Relaxed surfaces of TcOsB4 (P-6m2)

Miller indices refer to the conventional cell with roughly a = 2.9 Å, c = 7.4 Å. A slab's termination, or an adsorbate's site, needn't be the most stable one. Unless it was free, the lattice is the bulk crystal's, which may come from another functional.

A (10-10) slab (20 B, 5 Os and 5 Tc atoms), relaxed in r2SCAN with the first 12 atoms held:
30
Lattice="2.9041 0 0 0 7.3588 0 0 0 25.3386" pbc="T T F"
B 0 1.457 10.573
Os 0 3.679 10.573
B 0 5.902 10.573
Tc 0 0 12.25
B 0 2.201 12.25
B 0 5.158 12.25
B 1.452 1.457 13.088
Os 1.452 3.679 13.088
B 1.452 5.902 13.088
Tc 1.452 0 14.765
B 1.452 2.201 14.765
B 1.452 5.158 14.765
Tc 0 0 7.315
B 0 2.21 7.347
B 0 5.149 7.347
B 1.452 1.475 7.953
B 1.452 5.884 7.953
Os 1.452 3.679 8.084
Tc 1.452 0 9.72
B 1.452 2.194 9.732
B 1.452 5.165 9.732
B 0 1.471 15.606
Os 0 3.679 15.566
B 0 5.888 15.606
Tc 0 0 17.266
B 0 2.193 17.373
B 0 5.166 17.373
Os 1.452 3.679 17.938
B 1.452 1.491 17.972
B 1.452 5.867 17.972

A (10-11) slab (20 B, 5 Os and 5 Tc atoms), relaxed in r2SCAN with the first 11 atoms held:
30
Lattice="2.9041 0 0 1.4521 7.7767 0 0 0 25.9359" pbc="T T F"
B 2.904 0.456 11.024
B 2.904 7.257 11.576
B 2.904 3.254 11.98
Os 1.452 1.584 12.295
Tc 2.904 5.337 12.692
B 1.452 3.687 13.014
B 2.904 7.419 13.404
B 1.452 6.444 13.956
B 1.452 2.44 14.36
Os 2.904 0.77 14.675
Tc 1.452 4.523 15.072
B 2.904 4.694 7.285
Os 1.452 3.22 7.727
B 1.452 5.374 7.816
Tc 2.904 6.909 8.027
B 1.452 1.232 8.557
B 2.904 0.316 9.178
B 1.452 4.044 9.607
Os 2.904 2.373 9.957
Tc 1.452 6.175 10.297
B 2.904 4.499 10.603
B 2.904 2.849 15.41
B 1.452 6.625 15.771
B 2.904 5.667 16.331
B 2.904 1.618 16.905
Os 2.904 7.769 16.948
Tc 2.904 3.742 17.425
B 1.452 2.089 17.669
B 2.904 5.895 18.168
B 1.452 5.149 18.315

A (20-21) slab (36 B, 9 Os and 9 Tc atoms), relaxed in r2SCAN with the first 20 atoms held:
54
Lattice="2.9041 0 0 1.4521 14.9309 0 0 0 25.799" pbc="T T F"
B 1.452 11.914 10.939
B 2.904 8.125 11.142
Tc 1.452 14.084 11.309
Os 2.904 10.316 11.516
B 2.904 1.322 11.68
B 2.904 12.506 11.89
B 2.904 4.237 12.178
B 1.452 0.447 12.381
Tc 2.904 6.406 12.549
Os 1.452 2.638 12.756
B 2.904 8.576 12.92
B 1.452 4.829 13.13
B 2.904 11.49 13.418
B 1.452 7.701 13.621
Tc 2.904 13.66 13.789
Os 1.452 9.892 13.995
B 1.452 0.899 14.159
B 1.452 12.083 14.37
B 1.452 3.813 14.657
B 2.904 0.024 14.86
B 2.904 4.94 7.369
Tc 2.904 7.269 7.688
B 1.452 5.694 7.92
Os 1.452 3.531 7.974
B 2.904 9.409 8.065
B 2.904 12.317 8.55
B 1.452 8.587 8.594
Tc 2.904 14.453 8.952
B 1.452 1.715 9.129
Os 1.452 10.73 9.057
B 1.452 12.907 9.311
B 1.452 4.652 9.7
B 2.904 0.893 9.851
Tc 1.452 6.837 10.047
Os 2.904 3.05 10.318
B 1.452 8.995 10.434
B 2.904 5.251 10.635
Tc 1.452 5.981 15.033
Os 2.904 2.219 15.206
B 1.452 8.168 15.387
B 2.904 4.393 15.627
B 1.452 11.06 16.007
B 2.904 7.324 16.095
Tc 1.452 13.242 16.277
Os 2.904 9.496 16.361
B 2.904 0.463 16.723
B 2.904 11.63 16.748
B 2.904 14.596 17.201
B 2.904 3.426 17.316
Os 1.452 1.828 17.536
Tc 2.904 5.598 17.465
B 2.904 7.834 17.873
B 1.452 4.03 17.952
B 1.451 7.134 18.149

A (21-30) slab (44 B, 11 Os and 11 Tc atoms), relaxed in r2SCAN with the first 24 atoms held:
66
Lattice="7.3588 0 0 0 7.6836 0 0 0 24.2629" pbc="T T F"
B 1.457 6.586 10.389
Os 3.679 6.586 10.389
B 5.902 6.586 10.389
Tc 0 3.293 11.022
B 2.201 3.293 11.022
B 5.158 3.293 11.022
B 1.457 1.646 11.339
Os 3.679 1.646 11.339
B 5.902 1.646 11.339
Tc 0 6.037 11.973
B 2.201 6.037 11.973
B 5.158 6.037 11.973
B 1.457 4.391 12.29
Os 3.679 4.391 12.29
B 5.902 4.391 12.29
Tc 0 1.098 12.924
B 2.201 1.098 12.924
B 5.158 1.098 12.924
B 1.457 7.135 13.24
Os 3.679 7.135 13.24
B 5.902 7.135 13.24
Tc 0 3.842 13.874
B 2.201 3.842 13.874
B 5.158 3.842 13.874
Tc 0 7.608 7.35
B 2.191 7.643 7.286
B 5.168 7.643 7.286
B 1.546 6.1 7.598
B 5.813 6.1 7.598
Os 3.679 6.193 7.716
Tc 0 2.726 8.255
B 2.203 2.723 8.295
B 5.155 2.723 8.295
B 1.478 1.134 8.369
B 5.881 1.134 8.369
Os 3.679 1.147 8.507
Tc 0 5.497 9.095
B 2.2 5.477 9.115
B 5.159 5.477 9.115
Os 3.679 3.848 9.436
B 1.457 3.865 9.41
B 5.902 3.865 9.41
Tc 0 0.568 10.05
B 2.19 0.558 10.059
B 5.168 0.558 10.059
B 1.473 2.194 14.194
Os 3.679 2.204 14.166
B 5.886 2.194 14.194
Tc 0 6.607 14.829
B 2.205 6.573 14.836
B 5.154 6.573 14.836
Os 3.679 4.982 15.147
B 1.465 4.966 15.169
B 5.894 4.966 15.169
Tc 0 1.662 15.77
Os 3.679 0.058 15.93
B 2.185 1.621 15.863
B 5.174 1.621 15.863
B 1.502 0.035 15.951
B 5.857 0.035 15.951
Tc 0 4.293 16.631
B 2.186 4.356 16.672
B 5.173 4.356 16.672
Os 3.679 2.83 16.799
B 1.533 2.814 16.947
B 5.826 2.814 16.947
